Relaxed structures from a DFT study of an ordered monolayer of the phosphonic acid C18H39O3P (R-PO(OH)2 → RPO3* + H2, R = octadecyl) on bare Cu(111)

They can include metastable forms, forms that only their symmetry keeps from distorting, and reference structures, such as a clean host or a free molecule. Many lattices were held, and may come from another functional. Learned potentials proposed many of the starting structures, and made any amorphous part.

A slab (18 C, 20 Cu, 37 H, 3 O and 1 P atoms), relaxed in rev-vdW-DF2 with the first 10 atoms held:
79
Lattice="-5.035 4.3604 0 -3.7763 -2.1802 0 0 0 54" pbc="T T F"
Cu -3.776 -0.727 1
Cu -1.259 -0.727 1
Cu -7.552 1.453 1
Cu -5.035 1.453 1
Cu -2.518 1.453 1
Cu -2.518 -1.453 3.055
Cu -6.294 0.727 3.055
Cu -3.776 0.727 3.055
Cu -1.259 0.727 3.055
Cu -5.035 2.907 3.055
Cu -5.049 -0.047 5.136
Cu -6.324 2.165 5.086
Cu -3.739 2.181 5.137
Cu -2.555 -0.011 5.176
Cu -5.015 4.319 5.239
Cu -5.099 1.512 6.988
Cu -6.376 3.582 7.179
Cu -3.846 -0.786 7.306
Cu -2.541 1.415 7.31
Cu -7.587 1.52 7.821
O -4.097 1.793 8.73
O -5.073 -0.492 9.044
P -5.12 0.969 9.609
O -6.469 1.697 9.555
H -3.471 0.425 11.168
C -4.467 0.892 11.288
H -3.968 3.004 11.324
H -5.092 0.173 11.848
H -6.425 2.895 11.855
C -4.364 2.241 12.016
C -5.668 2.736 12.644
H -3.85 -1.72 12.757
H -3.611 2.133 12.819
H -6.075 1.953 13.314
C -5.46 4.024 13.441
H -2.5 0.281 13.471
C -1.67 0.138 14.19
H -4.639 3.875 14.171
H -4.916 0.056 14.29
H -2.01 -0.66 14.878
C -5.227 -0.752 14.981
H -3.539 1.993 15.085
H -4.376 -0.89 15.676
H -5.945 1.805 15.809
C -2.678 1.883 15.771
C -6.24 1.014 16.527
H -2.969 1.089 16.486
H -4.549 3.767 16.616
H -5.383 0.905 17.219
C -7.469 1.475 17.31
H -1.917 -0.784 17.352
H -3.992 2.864 18.025
H -4.303 -0.992 18.144
C -7.255 2.786 18.066
C -3.452 -1.111 18.843
H -6.402 2.673 18.763
H -2.926 0.988 18.903
H -3.759 -1.905 19.552
C -3.237 0.194 19.609
H -5.314 0.796 19.676
H -2.39 0.071 20.311
C -4.472 0.658 20.381
H -3.914 2.747 20.481
H -4.794 -0.145 21.073
C -4.253 1.949 21.17
H -6.321 2.578 21.202
H -3.422 1.804 21.889
C -5.496 2.422 21.923
H -3.666 -2.035 22.051
H -5.841 1.619 22.602
H -2.314 -0.052 22.73
C -5.277 3.703 22.727
C -1.497 -0.185 23.463
H -4.46 3.543 23.457
H -4.742 -0.25 23.586
H -1.837 -0.983 24.148
C -1.299 1.112 24.247
H -2.233 1.434 24.735
H -4.31 -1.189 25.031

A slab (18 C, 20 Cu, 37 H, 3 O and 1 P atoms), relaxed in rev-vdW-DF2 with the first 10 atoms held:
79
Lattice="-5.035 4.3604 0 -3.7763 -2.1802 0 0 0 54" pbc="T T F"
Cu -3.776 -0.727 1
Cu -1.259 -0.727 1
Cu -7.552 1.453 1
Cu -5.035 1.453 1
Cu -2.518 1.453 1
Cu -2.518 -1.453 3.055
Cu -6.294 0.727 3.055
Cu -3.776 0.727 3.055
Cu -1.259 0.727 3.055
Cu -5.035 2.907 3.055
Cu -2.52 -0.002 5.146
Cu -6.287 2.165 5.146
Cu -5.055 4.339 5.128
Cu -5.061 -0.025 5.162
Cu -3.77 2.135 5.171
Cu -3.771 -0.792 7.122
Cu -7.581 1.423 7.159
Cu -5.051 1.486 7.257
Cu -6.296 3.598 7.264
Cu -2.479 1.495 7.403
O -2.694 -0.126 8.686
O -5.129 0.421 8.908
P -3.846 0.153 9.831
H -0.725 0.07 9.874
H -6.913 2.557 10.485
C -4.037 -1.451 10.625
O -3.471 1.279 10.716
H -4.078 3.374 11.041
C -7.763 2.288 11.142
H -1.012 0.863 11.423
H -5.312 2.079 12.366
C -7.401 2.6 12.595
H -2.196 -0.676 12.742
H -6.361 0.726 12.762
C -6.169 1.79 13.003
H -8.258 2.334 13.246
H -3.702 1.33 14.128
H -4.777 -0.025 14.479
C -5.761 1.897 14.47
H -5.536 2.95 14.731
C -4.546 1.019 14.775
H -6.609 1.597 15.119
H -2.051 0.46 15.852
H -3.134 -0.898 16.174
C -4.101 1.035 16.235
C -2.893 0.136 16.495
H -3.861 2.073 16.54
H -4.943 0.718 16.882
H -5.426 3.905 17.558
H -6.509 2.545 17.871
C -2.439 0.119 17.954
C -6.267 3.575 18.199
H -2.197 1.151 18.277
H -3.28 -0.209 18.597
H -3.764 2.972 19.266
H -4.851 1.613 19.576
C -5.813 3.55 19.658
C -4.608 2.643 19.905
H -0.535 0.22 19.986
H -6.655 3.221 20.298
H -5.888 -0.152 20.986
H -3.207 0.677 21.298
C -4.159 2.619 21.365
C -2.96 1.707 21.622
H -7.689 1.469 21.69
H -5.007 2.297 22.002
H -4.251 -1.105 22.724
H -1.584 -0.263 23.038
C -2.52 1.688 23.085
H -6.041 0.537 23.405
C -1.331 0.767 23.356
H -3.374 1.378 23.719
H -7.653 2.288 24.473
C -0.897 0.753 24.822
H -5.001 3.139 24.824
H -4.413 -0.398 25.133
C -8.525 2.001 25.083
H -1.755 0.452 25.452
H -8.215 2.018 26.14

A slab (20 Cu atoms), relaxed in rev-vdW-DF2 with the first 10 atoms held:
20
Lattice="-5.035 4.3604 0 -3.7763 -2.1802 0 0 0 54" pbc="T T F"
Cu -3.776 -0.727 1
Cu -1.259 -0.727 1
Cu -7.552 1.453 1
Cu -5.035 1.453 1
Cu -2.518 1.453 1
Cu -2.518 -1.453 3.055
Cu -6.294 0.727 3.055
Cu -3.776 0.727 3.055
Cu -1.259 0.727 3.055
Cu -5.035 2.907 3.055
Cu -5.038 -0.021 5.142
Cu -2.523 -0.021 5.144
Cu -6.299 2.161 5.142
Cu -3.779 2.162 5.142
Cu -5.042 4.339 5.147
Cu -3.781 -0.758 7.235
Cu -7.559 1.423 7.232
Cu -5.04 1.422 7.225
Cu -2.522 1.422 7.231
Cu -6.3 3.602 7.237
